Relaxed structures from a DFT study of an O vacancy holding one H in amorphous Ga-Zn oxide (Ga:Zn = 5:1)

They can include metastable forms and reference structures, such as a clean host or a free molecule. Learned potentials proposed many of the starting structures, and made any amorphous part.

A periodic cell (Ga60HO101Zn12, charge +1), relaxed in HSE06:
174
Lattice="12.8269 0 0 0 12.8269 0 0 0 12.8269" pbc="T T T"
O 5.487 6.17 0.022
O 0.8 0.135 0.106
Ga 1.536 4.144 0.146
O 8.15 5.092 0.129
O 4.653 8.539 0.151
Ga 5.301 12.78 0.25
Ga 8.404 9.207 0.499
O 2.094 9.517 0.55
Ga 6.357 4.672 0.597
O 10.252 8.801 0.582
O 12.538 10.735 0.62
O 6.668 2.85 0.652
O 11.207 0.945 0.791
O 12.573 4.922 0.866
Ga 1.381 11.407 0.91
Ga 0.225 1.726 1.002
Ga 3.866 10.071 1.028
O 12.773 7.678 1.184
Ga 3.666 2.65 1.284
O 2.207 5.494 1.314
Ga 5.686 7.59 1.322
Ga 10.833 10.435 1.289
O 4.267 0.994 1.396
O 6.572 12.425 1.546
O 1.855 2.756 1.764
Ga 8.741 4.706 1.832
O 7.34 8.325 1.802
Zn 7.255 1.391 1.895
O 9.046 10.576 1.913
O 2.825 11.553 1.944
Ga 11.369 4.244 2.105
Ga 0.606 6.155 2.062
Ga 1.041 8.895 2.051
O 4.603 3.968 2.236
O 10.139 5.817 2.214
Ga 10.538 1.539 2.387
O 12.188 2.611 2.442
O 7.032 5.017 2.433
O 9.689 3.255 2.484
Ga 3.525 5.533 2.545
O 4.934 9.66 2.472
O 4.751 6.834 2.706
O 8.939 0.716 3.026
H 1.087 10.065 3.04
Zn 5.896 11.28 2.964
Zn 3.466 0.183 3.093
O 1.661 7.413 3.117
O 11.521 10.421 3.09
Ga 8.827 11.723 3.291
Ga 6.015 3.941 3.539
O 12.365 5.373 3.452
Ga 7.768 8.829 3.536
O 6.904 2.35 3.576
O 11.656 0.608 3.692
Zn 1.817 3.22 3.76
Ga 10.678 6.619 3.773
Zn 4.684 8.421 3.892
O 9.428 8.16 3.96
O 11.96 7.931 4.129
O 7.498 10.685 4.097
O 2.885 4.97 4.2
O 4.647 11.985 4.201
O 2.918 1.679 4.283
Ga 11.737 11.767 4.327
Ga 10.758 9.338 4.46
Ga 8.345 1.906 4.682
O 6.494 8.188 4.663
Ga 0.846 7.589 4.767
O 9.91 11.269 4.788
Ga 11.909 1.959 4.938
O 0.314 3.27 4.997
O 5.552 4.742 5.166
O 10.121 2.496 5.271
O 10.527 5.591 5.329
O 3.689 7.661 5.309
Ga 3.956 5.815 5.438
O 0.285 11.428 5.449
Ga 12.372 4.918 5.502
O 8.209 0.339 5.721
O 1.38 8.951 5.937
Ga 3.4 1.661 6.02
O 0.674 6.28 6.028
Ga 8.197 11.119 6.032
Ga 4.885 11.813 5.951
O 7.562 2.925 6.112
O 11.245 9.529 6.26
O 11.923 0.857 6.442
Ga 7.068 7.99 6.376
O 4.901 0.756 6.519
O 7.688 6.232 6.503
O 8.469 9.191 6.535
Ga 6.882 4.537 6.58
Ga 3.142 8.93 6.567
O 6.473 11.232 6.734
Ga 0.607 12.717 6.748
Zn 10.065 0.278 6.795
Zn 6.766 1.238 6.867
Ga 9.534 5.969 6.875
Ga 0.117 9.96 6.872
O 4.003 10.479 6.862
Ga 10.127 3.109 7.041
O 2.122 0.783 7.099
O 11.776 4.042 7.158
O 3.177 3.026 7.269
O 4.119 5.854 7.273
Ga 10.049 8.89 7.532
O 9.324 11.518 7.495
O 5.748 8.419 7.608
O 9.096 4.409 7.772
Zn 0.974 7.283 7.808
O 10.284 7.17 7.905
O 0.675 11.379 7.988
Ga 4.147 4.253 8.139
O 9.876 1.677 8.153
O 6.034 4.26 8.24
O 2.893 8.066 8.175
Ga 5.787 10.285 8.195
O 12.81 8.857 8.403
Ga 4.533 7.317 8.478
O 6.957 1.101 8.742
Ga 2.343 1.791 8.689
Ga 12.641 4.272 8.767
O 0.971 5.685 8.825
O 0.84 2.798 9.242
O 7.364 10.045 9.193
Ga 8.91 10.975 9.176
O 10.213 9.645 9.267
Ga 8.627 1.209 9.392
O 4.895 11.49 9.352
Zn 5.396 0.503 9.669
O 3.934 1.856 9.686
Zn 9.483 4.209 9.725
Ga 1.217 11.559 9.749
O 3.409 4.519 9.823
Ga 6.499 5.045 9.886
O 5.324 6.475 9.933
Ga 11.939 9.467 9.909
O 1.515 0.517 9.96
O 11.365 4.205 10.083
O 8.199 5.574 10.203
Ga 2.032 5.72 10.307
O 8.891 12.419 10.291
O 5.04 8.962 10.419
O 2.339 10.38 10.582
O 12.442 11.155 10.565
Ga 0.289 1.742 10.685
O 8.706 2.555 10.684
Ga 4.159 10.557 10.738
Ga 4.188 3.198 10.902
Zn 6.97 9.237 10.87
O 11.48 0.964 11.053
O 5.983 3.701 11.076
O 2.793 7.192 11.082
O 12.572 8.406 11.255
O 0.844 5.117 11.522
Ga 4.599 7.387 11.492
O 5.942 0.845 11.587
Zn 1.661 8.743 11.554
Ga 7.19 2.229 11.821
Ga 8.786 6.352 11.778
Ga 11.759 4.74 11.862
O 10.657 6.33 11.919
O 7.965 7.957 11.946
Ga 8.639 12.07 12.149
Ga 11.941 12.175 12.107
Ga 10.24 1.889 12.188
O 0.504 2.683 12.26
O 7.639 10.55 12.26
O 3.325 3.44 12.474
O 4.414 11.271 12.46
Ga 11.544 7.777 12.635
O 10.308 11.458 12.554
O 8.579 1.025 12.715
O 10.589 3.578 12.724

A periodic cell (Ga60HO101Zn12, charge +1), relaxed in r2SCAN:
174
Lattice="12.8269 0 0 0 12.8269 0 0 0 12.8269" pbc="T T T"
O 5.412 6.119 0.039
O 0.624 0.027 0.069
O 8.1 5.039 0.107
Ga 1.52 4.174 0.177
O 4.564 8.5 0.204
Ga 5.28 12.734 0.262
O 10.164 8.896 0.412
Ga 8.296 9.131 0.45
O 6.555 2.799 0.633
Ga 6.308 4.632 0.61
O 11.17 1.022 0.668
O 1.982 9.477 0.671
Ga 1.313 11.343 0.817
O 12.585 4.916 0.864
O 12.523 10.421 0.92
Ga 0.22 1.721 0.971
Ga 3.766 10.014 1.13
Ga 10.671 10.543 1.195
Ga 3.665 2.602 1.273
O 2.182 5.564 1.348
Ga 5.643 7.536 1.334
O 12.497 7.61 1.264
O 4.155 0.902 1.368
O 6.6 12.418 1.513
O 1.843 2.758 1.745
Zn 7.319 1.368 1.849
Ga 8.726 4.664 1.812
O 7.311 8.188 1.767
O 8.862 10.257 2.03
Ga 11.363 4.23 2.089
Ga 0.58 6.22 2.094
Ga 0.487 9.066 2.078
O 2.59 11.484 2.083
O 4.584 3.921 2.25
O 10.114 5.793 2.201
H 10.683 11.815 2.238
Ga 10.585 1.47 2.367
O 12.178 2.578 2.419
O 9.683 3.208 2.443
O 7.013 4.961 2.43
Ga 3.545 5.501 2.531
O 4.962 9.729 2.495
O 4.738 6.824 2.76
O 8.993 0.696 3.028
Zn 5.991 11.333 3.002
Zn 3.376 0.124 3.104
O 1.442 7.724 3.098
Ga 9.082 11.672 3.237
O 12.378 5.328 3.444
Ga 7.885 8.948 3.406
O 12.247 9.992 3.405
O 6.911 2.279 3.547
Ga 6.017 3.871 3.549
O 11.84 0.527 3.661
Zn 1.811 3.229 3.744
Ga 10.576 6.565 3.803
Zn 4.745 8.468 3.9
O 9.475 8.175 3.964
O 2.842 5.012 4.182
O 7.632 10.826 4.16
Ga 12.044 11.642 4.222
O 4.656 12.002 4.181
O 2.92 1.683 4.262
O 11.861 7.695 4.486
Ga 8.39 1.858 4.63
O 6.579 8.329 4.586
Ga 10.871 9.263 4.608
O 10.225 11.139 4.63
Ga 0.838 7.574 4.832
Ga 11.973 1.888 4.924
O 0.341 3.239 4.998
O 10.17 2.427 5.218
O 5.533 4.698 5.162
O 10.448 5.447 5.301
O 3.71 7.684 5.284
Ga 3.951 5.825 5.417
Ga 12.383 4.904 5.466
O 0.45 11.439 5.547
O 8.288 0.321 5.73
Ga 4.872 11.849 5.939
Ga 3.411 1.689 6.002
O 0.773 6.192 6.039
Ga 8.154 11.138 6.033
O 7.613 2.917 6.061
O 1.375 8.898 6.051
Ga 7.091 8.024 6.304
O 11.288 9.573 6.408
O 4.929 0.798 6.499
O 11.966 0.88 6.495
O 7.677 6.246 6.454
Ga 6.905 4.526 6.553
Ga 3.175 8.927 6.575
O 8.493 9.209 6.551
Zn 10.134 0.259 6.791
Zn 6.806 1.239 6.837
Ga 9.524 5.965 6.846
O 6.452 11.292 6.764
Ga 0.643 12.743 6.824
O 4.003 10.505 6.871
Ga 10.102 3.112 6.964
Ga 0.164 9.997 6.976
O 2.195 0.766 7.13
O 11.751 4.058 7.13
O 3.163 3.056 7.246
O 4.135 5.879 7.253
O 9.337 11.513 7.469
O 5.76 8.434 7.565
Ga 10.05 8.881 7.585
O 9.063 4.4 7.744
Zn 1.013 7.325 7.803
O 10.294 7.142 7.899
O 9.867 1.696 8.119
Ga 4.149 4.272 8.111
O 0.653 11.43 8.103
O 6.038 4.244 8.208
O 2.937 8.091 8.206
Ga 5.734 10.302 8.183
Ga 4.573 7.325 8.475
O 0.048 8.884 8.508
O 6.931 1.138 8.729
Ga 2.354 1.812 8.686
Ga 12.626 4.321 8.716
O 0.942 5.737 8.828
O 0.856 2.86 9.183
O 7.333 10.073 9.17
Ga 8.895 10.983 9.153
O 10.197 9.646 9.324
Ga 8.617 1.237 9.353
O 4.846 11.478 9.394
Zn 5.38 0.488 9.646
O 3.932 1.858 9.69
Zn 9.508 4.218 9.672
O 3.397 4.537 9.801
Ga 6.495 5.021 9.855
O 5.336 6.47 9.94
Ga 1.201 11.602 9.855
O 1.472 0.577 9.988
Ga 11.936 9.49 9.967
O 11.379 4.186 10.074
O 8.196 5.545 10.16
Ga 2.017 5.739 10.296
O 8.866 12.444 10.261
O 5.012 8.951 10.446
Ga 0.238 1.856 10.614
O 8.695 2.566 10.689
O 2.295 10.404 10.71
O 12.411 11.188 10.67
Zn 6.95 9.216 10.81
Ga 4.132 10.543 10.803
O 11.387 1.115 10.928
Ga 4.151 3.219 10.895
O 5.966 3.67 11.039
O 2.771 7.197 11.103
O 12.568 8.404 11.3
O 0.84 5.119 11.517
Ga 4.58 7.372 11.511
O 5.943 0.758 11.571
Zn 1.644 8.714 11.65
Ga 7.118 2.213 11.794
Ga 8.729 6.307 11.755
Ga 11.756 4.786 11.852
O 10.599 6.334 11.863
O 7.857 7.896 11.893
Ga 11.774 12.402 11.977
Ga 10.134 2.011 12.128
Ga 8.531 12.098 12.098
O 0.543 2.662 12.242
O 7.596 10.537 12.227
O 3.33 3.478 12.493
O 4.323 11.235 12.55
O 10.255 11.507 12.466
Ga 11.444 7.785 12.606
O 8.524 1.046 12.72
O 10.56 3.659 12.72

A periodic cell (Ga60HO101Zn12, charge +1), relaxed in HSE06:
174
Lattice="12.8269 0 0 0 12.8269 0 0 0 12.8269" pbc="T T T"
O 5.436 6.131 0.03
O 0.611 0.022 0.074
O 8.117 5.069 0.115
Ga 1.513 4.167 0.188
O 4.547 8.495 0.208
Ga 5.27 12.741 0.267
O 10.175 8.905 0.423
Ga 8.311 9.141 0.454
O 6.59 2.82 0.626
Ga 6.336 4.65 0.608
O 11.165 1.03 0.67
O 1.978 9.49 0.673
Ga 1.308 11.347 0.828
O 12.575 4.904 0.87
O 12.527 10.422 0.933
Ga 0.204 1.722 0.961
Ga 3.761 10.018 1.129
O 12.514 7.609 1.245
Ga 10.678 10.556 1.197
Ga 3.658 2.612 1.273
Ga 5.644 7.547 1.325
O 4.155 0.918 1.369
O 2.176 5.555 1.358
O 6.579 12.431 1.522
O 1.842 2.764 1.742
Ga 8.75 4.661 1.802
O 7.303 8.22 1.765
Zn 7.314 1.371 1.854
O 8.88 10.271 2.034
Ga 11.388 4.232 2.133
Ga 0.579 6.222 2.09
Ga 0.486 9.062 2.075
O 2.593 11.494 2.074
O 4.589 3.922 2.249
O 10.125 5.786 2.23
H 10.709 11.831 2.243
Ga 10.587 1.472 2.368
O 12.187 2.567 2.417
O 9.71 3.215 2.44
O 7.035 4.957 2.423
Ga 3.547 5.496 2.528
O 4.948 9.728 2.494
O 4.742 6.817 2.742
O 8.997 0.698 3.031
Zn 5.982 11.327 3.003
Zn 3.382 0.128 3.108
O 1.432 7.724 3.098
Ga 9.083 11.678 3.243
O 12.399 5.326 3.45
Ga 7.889 8.951 3.409
O 12.262 9.996 3.408
O 6.928 2.299 3.546
Ga 6.027 3.883 3.538
O 11.83 0.534 3.672
Zn 1.804 3.223 3.75
Ga 10.56 6.574 3.819
Zn 4.763 8.45 3.892
O 9.476 8.184 3.966
O 2.854 5.01 4.18
O 7.638 10.82 4.157
Ga 12.045 11.646 4.214
O 4.652 11.994 4.187
O 2.907 1.679 4.278
O 11.857 7.7 4.461
Ga 8.382 1.86 4.646
O 6.593 8.323 4.59
Ga 10.877 9.271 4.594
O 10.234 11.14 4.62
Ga 0.825 7.578 4.827
Ga 11.959 1.885 4.937
O 0.318 3.239 4.992
O 5.541 4.713 5.146
O 10.159 2.428 5.236
O 10.46 5.457 5.313
O 3.724 7.681 5.286
Ga 3.956 5.826 5.409
Ga 12.384 4.906 5.471
O 0.438 11.445 5.549
O 8.273 0.317 5.724
Ga 4.862 11.835 5.941
Ga 3.397 1.677 6.013
O 0.76 6.203 6.036
O 1.377 8.901 6.037
Ga 8.138 11.129 6.032
O 7.58 2.913 6.063
Ga 7.096 8.015 6.307
O 11.291 9.562 6.394
O 4.91 0.781 6.496
O 11.956 0.874 6.499
Ga 6.89 4.525 6.548
O 7.677 6.235 6.457
Ga 3.17 8.92 6.567
O 8.488 9.205 6.553
Zn 10.115 0.258 6.784
Zn 6.786 1.237 6.84
O 6.441 11.277 6.758
Ga 0.631 12.739 6.829
Ga 9.52 5.951 6.854
O 4.003 10.489 6.867
Ga 10.127 3.104 6.984
Ga 0.164 9.993 6.964
O 2.17 0.777 7.137
O 11.764 4.053 7.138
O 4.131 5.865 7.244
O 3.175 3.041 7.261
O 9.326 11.505 7.453
O 5.768 8.425 7.57
Ga 10.052 8.878 7.57
O 9.077 4.386 7.744
Zn 1.015 7.316 7.808
O 10.274 7.144 7.894
O 9.856 1.686 8.12
Ga 4.142 4.271 8.117
O 0.656 11.42 8.096
O 6.029 4.259 8.208
O 2.943 8.076 8.189
Ga 5.737 10.294 8.185
Ga 4.574 7.309 8.455
O 0.043 8.882 8.493
O 6.926 1.116 8.729
Ga 2.349 1.813 8.693
Ga 12.628 4.322 8.728
O 0.945 5.734 8.842
Ga 8.895 10.976 9.136
O 0.853 2.857 9.192
O 7.335 10.073 9.171
O 10.204 9.652 9.3
Ga 8.606 1.228 9.351
O 4.852 11.466 9.396
Zn 5.369 0.487 9.657
O 3.916 1.855 9.708
Zn 9.5 4.212 9.682
O 3.395 4.536 9.804
Ga 1.205 11.598 9.845
Ga 6.485 5.027 9.859
O 5.324 6.473 9.933
O 1.462 0.571 9.984
Ga 11.937 9.49 9.95
O 11.377 4.205 10.072
O 8.186 5.541 10.17
O 8.872 12.432 10.245
Ga 2.014 5.732 10.312
O 5.021 8.956 10.469
Ga 0.242 1.852 10.618
O 8.68 2.554 10.677
O 2.301 10.408 10.7
O 12.417 11.184 10.655
Zn 6.956 9.226 10.82
Ga 4.134 10.542 10.806
O 11.394 1.111 10.932
Ga 4.148 3.221 10.9
O 5.959 3.67 11.032
O 2.766 7.194 11.106
O 12.56 8.419 11.293
O 0.837 5.111 11.531
Ga 4.572 7.378 11.509
O 5.928 0.773 11.582
Zn 1.641 8.72 11.65
Ga 8.74 6.319 11.747
Ga 7.117 2.212 11.791
Ga 11.749 4.785 11.857
O 10.605 6.343 11.869
O 7.885 7.911 11.893
Ga 11.787 12.395 11.961
Ga 10.134 2 12.126
Ga 8.555 12.095 12.082
O 0.548 2.655 12.242
O 7.616 10.545 12.234
O 3.326 3.477 12.493
O 10.273 11.514 12.466
Ga 11.447 7.796 12.602
O 4.326 11.236 12.55
O 8.527 1.035 12.699
O 10.543 3.653 12.687
